Relaxed structures: I41/amd CaCrO4(100) on R3m InSe(0001)

2 cells of CaCrO4(100) on 6 of InSe(0001), with [010] along [10-10]; the film is strained by −3.5% and −3.6% in the plane and +1.7% along its normal. The learned potential PET-MAD placed the film on the substrate, for up to three pairs of terminations. DFT then relaxed up to 6 Å on each side of the interface, with the rest of the substrate held and the rest of the film rigid, and the same atoms of each slab alone.

The interface (20 Ca, 20 Cr, 36 In, 80 O and 36 Se atoms), relaxed in r2SCAN+rVV10:
192
Lattice="0 6.9663 0 -12.066 0 0 0 0 56" pbc="T T F"
Se -12.061 0.006 7.164
Se -8.039 0.006 7.164
Se -4.017 0.006 7.164
Se -10.05 3.489 7.164
Se -6.028 3.489 7.164
Se -2.006 3.489 7.164
In -12.061 2.328 8.437
In -8.039 2.328 8.437
In -4.017 2.328 8.437
In -10.05 5.812 8.437
In -6.028 5.812 8.437
In -2.006 5.812 8.437
In -8.044 2.322 11.233
In -4.022 2.322 11.233
In 0 2.322 11.233
In -10.055 5.805 11.233
In -6.033 5.805 11.233
In -2.011 5.805 11.233
Se -8.044 0 12.503
Se -4.022 0 12.503
Se 0 0 12.503
Se -10.055 3.483 12.503
Se -6.033 3.483 12.503
Se -2.011 3.483 12.503
Se -8.044 2.322 15.607
Se -4.022 2.322 15.607
Se 0 2.322 15.607
Se -10.055 5.805 15.607
Se -6.033 5.805 15.607
Se -2.011 5.805 15.607
In -10.055 1.161 16.877
In -6.033 1.161 16.877
In -2.011 1.161 16.877
In -8.044 4.644 16.877
In -4.022 4.644 16.877
In 0 4.644 16.877
In -10.055 1.161 19.665
In -6.033 1.161 19.665
In -2.011 1.161 19.665
In -8.044 4.644 19.665
In -4.022 4.644 19.665
In 0 4.644 19.665
Se -8.044 2.322 20.936
Se -4.022 2.322 20.936
Se 0 2.322 20.936
Se -10.055 5.805 20.936
Se -6.033 5.805 20.936
Se -2.011 5.805 20.936
Se -10.055 1.161 24.04
Se -6.033 1.161 24.04
Se -2.011 1.161 24.04
Se -8.044 4.644 24.04
Se -4.022 4.644 24.04
Se 0 4.644 24.04
In 0 0.007 25.328
In -10.053 3.48 25.297
In -6.033 3.49 25.328
In -2.013 3.481 25.298
In -8.046 6.963 25.298
In -4.02 6.964 25.297
In -4.026 0.003 28.076
In -0.007 0.005 28.135
In -10.062 3.466 28.075
In -6.035 3.488 28.135
In -2.017 3.487 28.077
In -8.048 6.95 28.077
Se -6.041 1.145 29.326
Se 0 4.628 29.327
Se -10.029 1.152 29.375
Se -2.044 1.174 29.371
Se -8.081 4.634 29.372
Se -4 4.657 29.373
O -11.824 2.639 31.654
O -5.792 3.134 31.658
O -6.331 6.126 31.654
O -0.298 6.615 31.659
O -4.28 0.633 32.547
O -1.81 4.115 32.543
O -7.843 1.658 32.55
O -10.313 5.141 32.551
Cr -6.809 2.904 32.882
Cr -0.776 2.869 32.878
Cr -11.348 6.386 32.884
Cr -5.315 6.354 32.88
Ca -3.805 2.842 32.975
Ca -9.839 2.931 32.976
Ca -2.285 6.324 32.976
Ca -8.318 6.415 32.977
O -10.347 0.7 33.117
O -1.778 1.59 33.113
O -7.81 4.184 33.114
O -4.314 5.073 33.114
O -5.873 2.645 34.204
O -11.908 3.131 34.201
O -0.218 6.125 34.206
O -6.25 6.614 34.202
O -9.344 2.853 35.265
O -3.31 2.946 35.265
O -8.816 6.329 35.267
O -2.783 6.422 35.266
O -10.81 0.689 36.502
O -1.317 1.621 36.504
Ca -11.378 2.892 36.534
Ca -5.345 2.901 36.535
O -7.349 4.172 36.51
O -4.776 5.104 36.513
Ca -6.781 6.375 36.535
Ca -0.749 6.384 36.536
O -4.774 0.714 36.566
O -7.353 1.595 36.567
Cr -8.345 2.882 36.56
Cr -2.312 2.911 36.56
O -1.319 4.197 36.573
O -10.807 5.079 36.577
Cr -9.814 6.365 36.561
Cr -3.781 6.394 36.561
O -9.263 2.893 37.901
O -3.23 2.893 37.901
O -8.896 6.385 37.903
O -2.863 6.385 37.903
O -11.913 2.889 38.844
O -5.88 2.889 38.844
O -6.249 6.387 38.844
O -0.216 6.387 38.844
O -10.435 0.743 40.213
O -4.402 0.743 40.213
O -7.724 1.568 40.217
O -1.691 1.568 40.217
Ca -9.787 2.897 40.209
Cr -6.778 2.897 40.208
Ca -3.754 2.897 40.209
Cr -0.745 2.897 40.208
O -7.724 4.226 40.204
O -1.691 4.226 40.204
O -10.438 5.05 40.199
O -4.405 5.05 40.199
Cr -11.382 6.381 40.207
Ca -8.374 6.38 40.208
Cr -5.349 6.381 40.207
Ca -2.341 6.38 40.208
O -11.913 2.902 41.573
O -5.88 2.902 41.573
O -6.247 6.377 41.572
O -0.214 6.377 41.572
O -9.265 2.904 42.514
O -3.232 2.904 42.514
O -8.896 6.372 42.514
O -2.863 6.372 42.514
O -10.808 0.701 43.865
O -4.775 0.701 43.865
O -7.352 1.606 43.856
O -1.319 1.606 43.856
Ca -11.376 2.896 43.885
Cr -8.342 2.894 43.852
Ca -5.343 2.896 43.885
Cr -2.309 2.894 43.852
O -7.354 4.185 43.885
O -1.321 4.185 43.885
O -10.803 5.09 43.886
O -4.77 5.09 43.886
Cr -9.816 6.38 43.854
Ca -6.784 6.378 43.885
Cr -3.783 6.38 43.854
Ca -0.751 6.378 43.885
O -9.331 2.881 45.153
O -3.298 2.881 45.153
O -8.825 6.392 45.154
O -2.792 6.392 45.154
O -11.904 2.875 46.218
O -5.871 2.875 46.218
O -6.255 6.387 46.22
O -0.222 6.387 46.22
Ca -9.821 2.887 47.424
Ca -3.788 2.887 47.424
Ca -8.34 6.374 47.424
Ca -2.307 6.374 47.424
Cr -6.784 2.889 47.584
Cr -0.751 2.889 47.584
O -7.809 4.173 47.623
O -1.776 4.173 47.623
O -10.35 5.087 47.622
O -4.317 5.087 47.622
Cr -11.374 6.372 47.586
Cr -5.341 6.372 47.586
O -10.351 0.69 47.655
O -4.318 0.69 47.655
O -7.807 1.605 47.651
O -1.774 1.605 47.651
O -11.794 2.902 48.819
O -5.761 2.902 48.819
O -6.366 6.36 48.819
O -0.333 6.36 48.819

The strained slab of I41/amd CaCrO4(100) alone (20 Ca, 20 Cr and 80 O atoms), relaxed in r2SCAN+rVV10:
120
Lattice="0 6.9663 0 -12.066 0 0 0 0 30.24" pbc="T T F"
O -11.807 2.787 6.518
O -5.774 3.014 6.519
O -6.358 6.264 6.519
O -0.325 6.491 6.517
O -4.284 0.667 7.547
O -7.847 1.646 7.549
O -1.815 4.151 7.552
O -10.316 5.128 7.552
Cr -6.795 2.9 7.749
Cr -0.763 2.896 7.748
Cr -11.369 6.383 7.748
Cr -5.336 6.379 7.749
O -10.367 0.715 7.859
O -1.764 1.597 7.86
Ca -9.831 2.931 7.893
Ca -3.799 2.864 7.892
O -7.797 4.198 7.867
O -4.334 5.081 7.867
Ca -2.3 6.347 7.893
Ca -8.333 6.415 7.893
O -5.875 2.744 9.102
O -11.909 3.048 9.102
O -0.223 6.231 9.101
O -6.256 6.536 9.101
O -9.341 2.877 10.173
O -3.308 2.929 10.173
O -8.823 6.358 10.174
O -2.79 6.412 10.174
O -10.815 0.702 11.426
O -1.318 1.621 11.429
Ca -11.38 2.901 11.434
Ca -5.347 2.905 11.433
O -7.351 4.185 11.432
O -4.78 5.104 11.433
Ca -6.785 6.384 11.433
Ca -0.751 6.388 11.433
O -4.779 0.716 11.465
O -7.354 1.607 11.467
Cr -8.346 2.894 11.469
Cr -2.312 2.91 11.469
O -1.321 4.199 11.471
O -10.811 5.09 11.472
Cr -9.82 6.379 11.47
Cr -3.786 6.395 11.47
O -9.267 2.9 12.809
O -3.234 2.9 12.809
O -8.9 6.392 12.81
O -2.867 6.392 12.81
O -11.917 2.896 13.752
O -5.884 2.896 13.752
O -6.252 6.394 13.751
O -0.219 6.394 13.751
O -10.439 0.75 15.12
O -4.406 0.75 15.12
O -7.728 1.574 15.124
O -1.694 1.574 15.124
Ca -9.79 2.904 15.116
Cr -6.782 2.903 15.116
Ca -3.757 2.904 15.116
Cr -0.749 2.903 15.116
O -7.727 4.233 15.111
O -1.694 4.233 15.111
O -10.442 5.056 15.107
O -4.409 5.056 15.107
Cr -11.385 6.388 15.115
Ca -8.378 6.387 15.116
Cr -5.352 6.388 15.115
Ca -2.345 6.387 15.116
O -11.916 2.908 16.481
O -5.883 2.908 16.481
O -6.25 6.383 16.479
O -0.218 6.383 16.479
O -9.269 2.911 17.422
O -3.236 2.911 17.422
O -8.9 6.379 17.422
O -2.867 6.379 17.422
O -10.812 0.708 18.772
O -4.779 0.708 18.772
O -7.355 1.613 18.764
O -1.322 1.613 18.764
Ca -11.379 2.902 18.792
Cr -8.346 2.901 18.759
Ca -5.346 2.902 18.792
Cr -2.313 2.901 18.759
O -7.358 4.191 18.792
O -1.325 4.191 18.792
O -10.807 5.096 18.793
O -4.774 5.096 18.793
Cr -9.82 6.387 18.762
Ca -6.788 6.385 18.793
Cr -3.787 6.387 18.762
Ca -0.755 6.385 18.793
O -9.335 2.888 20.06
O -3.302 2.888 20.06
O -8.829 6.399 20.061
O -2.796 6.399 20.061
O -11.907 2.881 21.126
O -5.874 2.881 21.126
O -6.258 6.393 21.128
O -0.225 6.393 21.128
Ca -9.825 2.894 22.331
Ca -3.792 2.894 22.331
Ca -8.344 6.381 22.332
Ca -2.311 6.381 22.332
Cr -6.788 2.896 22.492
Cr -0.755 2.896 22.492
O -7.813 4.179 22.53
O -1.78 4.179 22.53
O -10.353 5.094 22.53
O -4.32 5.094 22.53
Cr -11.377 6.379 22.494
Cr -5.344 6.379 22.494
O -10.354 0.697 22.563
O -4.321 0.697 22.563
O -7.811 1.612 22.559
O -1.778 1.612 22.559
O -11.798 2.909 23.727
O -5.765 2.909 23.727
O -6.369 6.367 23.727
O -0.336 6.367 23.727
